Relaxed structures from a DFT study of IrF adsorbed on Ir(211) precovered with 7.3 CO per nm²

They can include metastable forms and reference structures, such as a clean host or a free molecule. Learned potentials proposed many of the starting structures, and made any amorphous part.

A slab (C8FIr73O8), relaxed in rev-vdW-DF2 with the first 36 atoms held:
90
Lattice="10.5678 0 0 -2.1136 10.3543 0 0 0 25" pbc="T T F"
Ir 9.511 0.863 6
Ir 7.397 2.589 6
Ir 5.284 4.314 6
Ir 3.17 6.04 6
Ir 1.057 7.766 6
Ir -1.057 9.492 6
Ir 3.523 0 6.788
Ir 1.409 1.726 6.788
Ir -0.705 3.451 6.788
Ir 7.75 5.177 6.788
Ir 5.636 6.903 6.788
Ir 3.523 8.629 6.788
Ir 5.988 0.863 7.575
Ir 3.875 2.589 7.575
Ir 1.761 4.314 7.575
Ir -0.352 6.04 7.575
Ir 8.102 7.766 7.575
Ir 5.988 9.492 7.575
Ir 0 0 8.363
Ir 8.454 1.726 8.363
Ir 6.341 3.451 8.363
Ir 4.227 5.177 8.363
Ir 2.114 6.903 8.363
Ir 0 8.629 8.363
Ir 2.466 0.863 9.151
Ir 0.352 2.589 9.151
Ir 8.806 4.314 9.151
Ir 6.693 6.04 9.151
Ir 4.579 7.766 9.151
Ir 2.466 9.492 9.151
Ir 7.045 0 9.938
Ir 4.932 1.726 9.938
Ir 2.818 3.451 9.938
Ir 0.705 5.177 9.938
Ir -1.409 6.903 9.938
Ir 7.045 8.629 9.938
Ir 9.505 0.863 10.707
Ir 7.394 2.578 10.717
Ir 5.269 4.296 10.708
Ir 3.161 6.034 10.717
Ir 1.058 7.76 10.707
Ir -1.069 9.477 10.697
Ir 1.39 1.714 11.494
Ir 9.847 3.441 11.526
Ir 7.744 5.159 11.472
Ir 5.62 6.894 11.472
Ir 3.515 8.611 11.526
Ir 1.402 10.333 11.494
Ir 8.099 7.762 12.227
Ir 5.99 0.851 12.31
Ir 3.865 2.576 12.309
Ir 1.749 4.314 12.31
Ir -0.343 6.018 12.26
Ir 5.965 9.496 12.26
Ir -0.001 0.023 13.107
Ir 8.445 1.704 13.05
Ir 6.331 3.463 13.073
Ir 4.241 5.17 13.074
Ir 2.095 6.889 13.05
Ir 0.023 8.633 13.107
Ir 2.451 0.845 13.815
Ir 6.693 6.04 13.756
Ir 0.317 2.558 14.003
Ir 8.735 4.307 13.994
Ir 4.586 7.694 13.994
Ir 2.443 9.451 14.003
Ir 9.11 6.92 14.518
Ir 7.072 8.584 14.518
Ir 7.1 0.005 14.606
Ir 4.939 1.739 14.599
Ir 2.83 3.461 14.599
Ir 0.699 5.232 14.606
Ir -1.152 9.375 15.271
C 8.169 4.01 15.734
C 4.408 7.08 15.734
C 0.024 2.198 15.797
C 2.15 9.093 15.797
C 7.618 0.002 16.396
C 5.191 1.844 16.447
C 2.88 3.727 16.447
C 0.594 5.74 16.396
O 7.814 3.839 16.819
O 4.311 6.698 16.819
O -0.159 2.037 16.924
O 2.029 8.883 16.925
F -0.892 9.693 17.113
O 7.935 0.032 17.509
O 0.561 6.058 17.509
O 5.344 1.928 17.588
O 2.93 3.892 17.589

A slab (C8FIr73O8), relaxed in rev-vdW-DF2 with the first 36 atoms held:
90
Lattice="10.5678 0 0 -2.1136 10.3543 0 0 0 25" pbc="T T F"
Ir 9.511 0.863 6
Ir 7.397 2.589 6
Ir 5.284 4.314 6
Ir 3.17 6.04 6
Ir 1.057 7.766 6
Ir -1.057 9.492 6
Ir 3.523 0 6.788
Ir 1.409 1.726 6.788
Ir -0.705 3.451 6.788
Ir 7.75 5.177 6.788
Ir 5.636 6.903 6.788
Ir 3.523 8.629 6.788
Ir 5.988 0.863 7.575
Ir 3.875 2.589 7.575
Ir 1.761 4.314 7.575
Ir -0.352 6.04 7.575
Ir 8.102 7.766 7.575
Ir 5.988 9.492 7.575
Ir 0 0 8.363
Ir 8.454 1.726 8.363
Ir 6.341 3.451 8.363
Ir 4.227 5.177 8.363
Ir 2.114 6.903 8.363
Ir 0 8.629 8.363
Ir 2.466 0.863 9.151
Ir 0.352 2.589 9.151
Ir 8.806 4.314 9.151
Ir 6.693 6.04 9.151
Ir 4.579 7.766 9.151
Ir 2.466 9.492 9.151
Ir 7.045 0 9.938
Ir 4.932 1.726 9.938
Ir 2.818 3.451 9.938
Ir 0.705 5.177 9.938
Ir -1.409 6.903 9.938
Ir 7.045 8.629 9.938
Ir 9.516 0.856 10.692
Ir 7.385 2.571 10.701
Ir 5.269 4.306 10.706
Ir 3.163 6.028 10.712
Ir 1.046 7.752 10.708
Ir -1.068 9.479 10.717
Ir 1.398 1.713 11.518
Ir 9.862 3.428 11.488
Ir 7.741 5.174 11.471
Ir 5.61 6.902 11.493
Ir 3.515 8.614 11.482
Ir 1.397 10.352 11.478
Ir 5.97 0.871 12.253
Ir 3.858 2.583 12.31
Ir 1.756 4.313 12.309
Ir -0.359 6.032 12.308
Ir 8.094 7.781 12.305
Ir 5.986 9.492 12.259
Ir 8.435 10.353 13.042
Ir 8.47 1.734 13.092
Ir 6.337 3.484 13.108
Ir 4.243 5.155 13.067
Ir 2.111 6.915 13.073
Ir 0.018 8.616 13.077
Ir 8.761 4.295 13.823
Ir 6.675 6.043 13.784
Ir 2.472 9.474 13.764
Ir 2.449 0.794 13.976
Ir 0.318 2.563 13.997
Ir 4.535 7.732 13.998
Ir 7.026 0.019 14.518
Ir 2.853 3.493 14.604
Ir 0.714 5.218 14.598
Ir 9.096 6.855 14.601
Ir 7.036 8.662 14.595
Ir 4.923 1.654 14.711
Ir 7.38 2.54 15.258
C 2.077 0.091 15.652
C 0.03 2.284 15.808
C 4.183 7.315 15.767
C 3.25 3.728 16.41
C 0.916 5.565 16.42
C 6.946 9.245 16.365
C 4.793 1.191 16.512
C 8.864 6.902 16.454
O -0.25 10.01 16.7
O -0.09 2.133 16.947
O 3.976 7.066 16.874
F 7.369 2.684 17.151
O 3.521 3.916 17.518
O 1.067 5.818 17.537
O 6.937 9.603 17.465
O 4.718 0.886 17.621
O 8.716 6.901 17.599

A slab (C8FIr73O8), relaxed in rev-vdW-DF2 with the first 36 atoms held:
90
Lattice="10.5678 0 0 -2.1136 10.3543 0 0 0 25" pbc="T T F"
Ir 9.511 0.863 6
Ir 7.397 2.589 6
Ir 5.284 4.314 6
Ir 3.17 6.04 6
Ir 1.057 7.766 6
Ir -1.057 9.492 6
Ir 3.523 0 6.788
Ir 1.409 1.726 6.788
Ir -0.705 3.451 6.788
Ir 7.75 5.177 6.788
Ir 5.636 6.903 6.788
Ir 3.523 8.629 6.788
Ir 5.988 0.863 7.575
Ir 3.875 2.589 7.575
Ir 1.761 4.314 7.575
Ir -0.352 6.04 7.575
Ir 8.102 7.766 7.575
Ir 5.988 9.492 7.575
Ir 0 0 8.363
Ir 8.454 1.726 8.363
Ir 6.341 3.451 8.363
Ir 4.227 5.177 8.363
Ir 2.114 6.903 8.363
Ir 0 8.629 8.363
Ir 2.466 0.863 9.151
Ir 0.352 2.589 9.151
Ir 8.806 4.314 9.151
Ir 6.693 6.04 9.151
Ir 4.579 7.766 9.151
Ir 2.466 9.492 9.151
Ir 7.045 0 9.938
Ir 4.932 1.726 9.938
Ir 2.818 3.451 9.938
Ir 0.705 5.177 9.938
Ir -1.409 6.903 9.938
Ir 7.045 8.629 9.938
Ir 9.516 0.856 10.692
Ir 7.385 2.571 10.7
Ir 5.269 4.306 10.706
Ir 3.164 6.028 10.712
Ir 1.046 7.752 10.708
Ir -1.068 9.479 10.717
Ir 1.398 1.712 11.518
Ir 9.862 3.429 11.488
Ir 7.741 5.174 11.471
Ir 5.61 6.902 11.493
Ir 3.515 8.615 11.481
Ir 1.397 10.351 11.478
Ir 5.97 0.871 12.253
Ir 3.859 2.583 12.31
Ir 1.757 4.312 12.309
Ir -0.358 6.031 12.308
Ir 8.094 7.781 12.306
Ir 5.986 9.492 12.259
Ir 8.435 10.353 13.042
Ir 8.47 1.734 13.092
Ir 6.337 3.484 13.108
Ir 4.243 5.155 13.066
Ir 2.111 6.915 13.073
Ir 0.018 8.616 13.077
Ir 8.761 4.295 13.824
Ir 6.676 6.043 13.786
Ir 2.472 9.473 13.764
Ir 2.449 0.793 13.975
Ir 0.319 2.562 13.997
Ir 4.535 7.732 13.998
Ir 7.026 0.019 14.518
Ir 2.855 3.494 14.604
Ir 0.711 5.214 14.598
Ir 9.099 6.858 14.6
Ir 7.035 8.661 14.596
Ir 4.924 1.653 14.711
Ir 7.381 2.541 15.258
C 2.079 0.091 15.652
C 0.029 2.276 15.807
C 4.171 7.317 15.765
C 3.279 3.738 16.402
C 0.907 5.523 16.428
C 6.93 9.241 16.366
C 4.794 1.188 16.512
C 8.89 6.934 16.455
O -0.247 10.011 16.701
O -0.093 2.119 16.944
O 3.954 7.071 16.871
F 7.368 2.68 17.151
O 3.569 3.935 17.504
O 6.909 9.596 17.467
O 4.719 0.882 17.62
O 1.05 5.747 17.552
O 8.761 6.955 17.601

A slab (C8FIr73O8), relaxed in rev-vdW-DF2 with the first 36 atoms held:
90
Lattice="10.5678 0 0 -2.1136 10.3543 0 0 0 25" pbc="T T F"
Ir 9.511 0.863 6
Ir 7.397 2.589 6
Ir 5.284 4.314 6
Ir 3.17 6.04 6
Ir 1.057 7.766 6
Ir -1.057 9.492 6
Ir 3.523 0 6.788
Ir 1.409 1.726 6.788
Ir -0.705 3.451 6.788
Ir 7.75 5.177 6.788
Ir 5.636 6.903 6.788
Ir 3.523 8.629 6.788
Ir 5.988 0.863 7.575
Ir 3.875 2.589 7.575
Ir 1.761 4.314 7.575
Ir -0.352 6.04 7.575
Ir 8.102 7.766 7.575
Ir 5.988 9.492 7.575
Ir 0 0 8.363
Ir 8.454 1.726 8.363
Ir 6.341 3.451 8.363
Ir 4.227 5.177 8.363
Ir 2.114 6.903 8.363
Ir 0 8.629 8.363
Ir 2.466 0.863 9.151
Ir 0.352 2.589 9.151
Ir 8.806 4.314 9.151
Ir 6.693 6.04 9.151
Ir 4.579 7.766 9.151
Ir 2.466 9.492 9.151
Ir 7.045 0 9.938
Ir 4.932 1.726 9.938
Ir 2.818 3.451 9.938
Ir 0.705 5.177 9.938
Ir -1.409 6.903 9.938
Ir 7.045 8.629 9.938
Ir 9.497 0.843 10.709
Ir 7.381 2.572 10.703
Ir 5.277 4.314 10.69
Ir 3.153 6.021 10.714
Ir 1.041 7.751 10.708
Ir -1.063 9.484 10.707
Ir 1.415 1.71 11.492
Ir 9.86 3.441 11.477
Ir 7.729 5.175 11.493
Ir 5.632 6.889 11.485
Ir 3.505 8.598 11.479
Ir 1.388 10.343 11.476
Ir 5.995 0.857 12.247
Ir 3.877 2.588 12.257
Ir 1.778 4.311 12.304
Ir -0.365 6.033 12.309
Ir 8.108 7.763 12.303
Ir 6.005 9.494 12.29
Ir 10.552 0.012 13.061
Ir 8.477 1.725 13.118
Ir 6.339 3.474 13.095
Ir 4.229 5.178 13.06
Ir 0.02 8.624 13.069
Ir 2.143 6.928 13.254
Ir 0.356 2.557 13.778
Ir 8.777 4.268 13.817
Ir 4.597 7.788 13.773
Ir 2.462 9.519 13.766
Ir 2.436 0.806 14
Ir 6.632 6.015 14.007
Ir 4.961 1.713 14.515
Ir 2.86 3.43 14.59
Ir -1.409 6.906 14.596
Ir 7.073 8.669 14.589
Ir 0.645 5.076 14.699
Ir 4.851 10.289 14.709
C 1.949 6.627 15.229
Ir 7.325 2.537 15.264
C 2.108 0.353 15.764
C 6.217 5.735 15.791
O 2.343 7.065 16.251
C 3.29 3.51 16.402
C 0.32 4.485 16.447
C -1.163 7.115 16.434
C 7.235 9.142 16.387
C 4.365 9.894 16.463
O 1.914 0.08 16.868
O 5.964 5.604 16.909
F 7.59 2.63 17.138
O 3.542 3.595 17.527
O 0.122 4.111 17.517
O 7.369 9.473 17.486
O 4.053 9.653 17.546
O -0.966 7.258 17.563

A slab (C8FIr73O8), relaxed in rev-vdW-DF2 with the first 36 atoms held:
90
Lattice="10.5678 0 0 -2.1136 10.3543 0 0 0 25" pbc="T T F"
Ir 9.511 0.863 6
Ir 7.397 2.589 6
Ir 5.284 4.314 6
Ir 3.17 6.04 6
Ir 1.057 7.766 6
Ir -1.057 9.492 6
Ir 3.523 0 6.788
Ir 1.409 1.726 6.788
Ir -0.705 3.451 6.788
Ir 7.75 5.177 6.788
Ir 5.636 6.903 6.788
Ir 3.523 8.629 6.788
Ir 5.988 0.863 7.575
Ir 3.875 2.589 7.575
Ir 1.761 4.314 7.575
Ir -0.352 6.04 7.575
Ir 8.102 7.766 7.575
Ir 5.988 9.492 7.575
Ir 0 0 8.363
Ir 8.454 1.726 8.363
Ir 6.341 3.451 8.363
Ir 4.227 5.177 8.363
Ir 2.114 6.903 8.363
Ir 0 8.629 8.363
Ir 2.466 0.863 9.151
Ir 0.352 2.589 9.151
Ir 8.806 4.314 9.151
Ir 6.693 6.04 9.151
Ir 4.579 7.766 9.151
Ir 2.466 9.492 9.151
Ir 7.045 0 9.938
Ir 4.932 1.726 9.938
Ir 2.818 3.451 9.938
Ir 0.705 5.177 9.938
Ir -1.409 6.903 9.938
Ir 7.045 8.629 9.938
Ir 9.5 0.856 10.704
Ir 7.393 2.589 10.717
Ir 5.275 4.297 10.71
Ir 3.16 6.028 10.711
Ir 1.051 7.762 10.707
Ir -1.061 9.486 10.693
Ir 1.389 1.716 11.492
Ir 9.852 3.437 11.521
Ir 7.729 5.167 11.512
Ir 5.629 6.889 11.472
Ir 3.51 8.623 11.488
Ir 1.407 10.331 11.499
Ir 8.097 7.748 12.238
Ir 5.99 0.864 12.311
Ir 3.861 2.571 12.308
Ir 1.757 4.32 12.312
Ir -0.352 6.017 12.26
Ir 5.975 9.5 12.253
Ir 8.451 1.704 13.044
Ir 0.006 0.02 13.104
Ir 6.322 3.447 13.057
Ir 4.213 5.196 13.073
Ir 2.104 6.895 13.064
Ir 0.019 8.626 13.109
Ir 2.454 0.839 13.818
Ir 4.597 7.764 13.765
Ir 0.335 2.556 14.003
Ir 8.754 4.288 13.98
Ir 6.62 6.02 13.996
Ir 2.463 9.426 14.006
Ir 9.124 6.917 14.525
Ir 7.059 8.614 14.518
Ir 4.931 1.723 14.605
Ir 2.843 3.462 14.598
Ir 0.697 5.229 14.605
Ir 4.979 10.338 14.601
Ir -1.139 9.36 15.271
C 8.295 3.838 15.717
C 6.018 5.75 15.729
C 0.115 2.151 15.799
C 2.28 8.927 15.781
C 2.902 3.767 16.44
C 0.557 5.699 16.403
C 5.489 10.323 16.396
C 5.161 1.807 16.455
O 8.002 3.564 16.8
O 5.628 5.593 16.804
O -0.01 1.961 16.93
O 2.217 8.624 16.892
F -0.767 9.661 17.096
O 0.488 5.983 17.523
O 5.805 10.352 17.508
O 5.303 1.88 17.599
O 2.962 3.959 17.578

A slab (C8Ir72O8), relaxed in rev-vdW-DF2 with the first 36 atoms held:
88
Lattice="10.5678 0 0 -2.1136 10.3543 0 0 0 25" pbc="T T F"
Ir 9.511 0.863 6
Ir 7.397 2.589 6
Ir 5.284 4.314 6
Ir 3.17 6.04 6
Ir 1.057 7.766 6
Ir -1.057 9.492 6
Ir 3.523 0 6.788
Ir 1.409 1.726 6.788
Ir -0.705 3.451 6.788
Ir 7.75 5.177 6.788
Ir 5.636 6.903 6.788
Ir 3.523 8.629 6.788
Ir 5.988 0.863 7.575
Ir 3.875 2.589 7.575
Ir 1.761 4.314 7.575
Ir -0.352 6.04 7.575
Ir 8.102 7.766 7.575
Ir 5.988 9.492 7.575
Ir 0 0 8.363
Ir 8.454 1.726 8.363
Ir 6.341 3.451 8.363
Ir 4.227 5.177 8.363
Ir 2.114 6.903 8.363
Ir 0 8.629 8.363
Ir 2.466 0.863 9.151
Ir 0.352 2.589 9.151
Ir 8.806 4.314 9.151
Ir 6.693 6.04 9.151
Ir 4.579 7.766 9.151
Ir 2.466 9.492 9.151
Ir 7.045 0 9.938
Ir 4.932 1.726 9.938
Ir 2.818 3.451 9.938
Ir 0.705 5.177 9.938
Ir -1.409 6.903 9.938
Ir 7.045 8.629 9.938
Ir 9.506 0.863 10.707
Ir 7.393 2.576 10.717
Ir 5.267 4.293 10.711
Ir 3.159 6.032 10.717
Ir 1.059 7.76 10.707
Ir -1.067 9.479 10.698
Ir 1.4 1.716 11.483
Ir 9.851 3.433 11.521
Ir 7.744 5.157 11.469
Ir 5.618 6.892 11.469
Ir 3.508 8.612 11.52
Ir 1.402 10.343 11.483
Ir 5.995 0.837 12.312
Ir 3.881 2.592 12.303
Ir 1.738 4.313 12.312
Ir -0.339 6.02 12.258
Ir 8.108 7.771 12.255
Ir 5.969 9.499 12.257
Ir 8.444 1.709 13.06
Ir 6.331 3.463 13.077
Ir 4.242 5.168 13.077
Ir 2.101 6.887 13.06
Ir -0.014 8.63 13.088
Ir -2.108 10.341 13.088
Ir 2.453 0.846 13.765
Ir 6.693 6.038 13.752
Ir 0.328 2.521 13.985
Ir 8.742 4.291 13.995
Ir 4.57 7.696 13.994
Ir 2.405 9.451 13.984
Ir 9.094 6.915 14.495
Ir 7.073 8.564 14.496
Ir 7.098 0 14.606
Ir 4.938 1.736 14.594
Ir 2.832 3.456 14.594
Ir 0.698 5.226 14.607
C 0.115 1.983 15.745
C 8.248 3.929 15.741
C 4.308 7.136 15.738
C 1.907 9.126 15.739
C 5.218 1.801 16.439
C 2.894 3.702 16.443
C 0.574 5.724 16.397
C 5.55 10.295 16.38
O 0.004 1.665 16.849
O 7.947 3.705 16.833
O 4.142 6.794 16.828
O 1.607 8.945 16.839
O 0.536 6.026 17.515
O 5.881 10.294 17.49
O 5.385 1.861 17.581
O 2.953 3.855 17.587
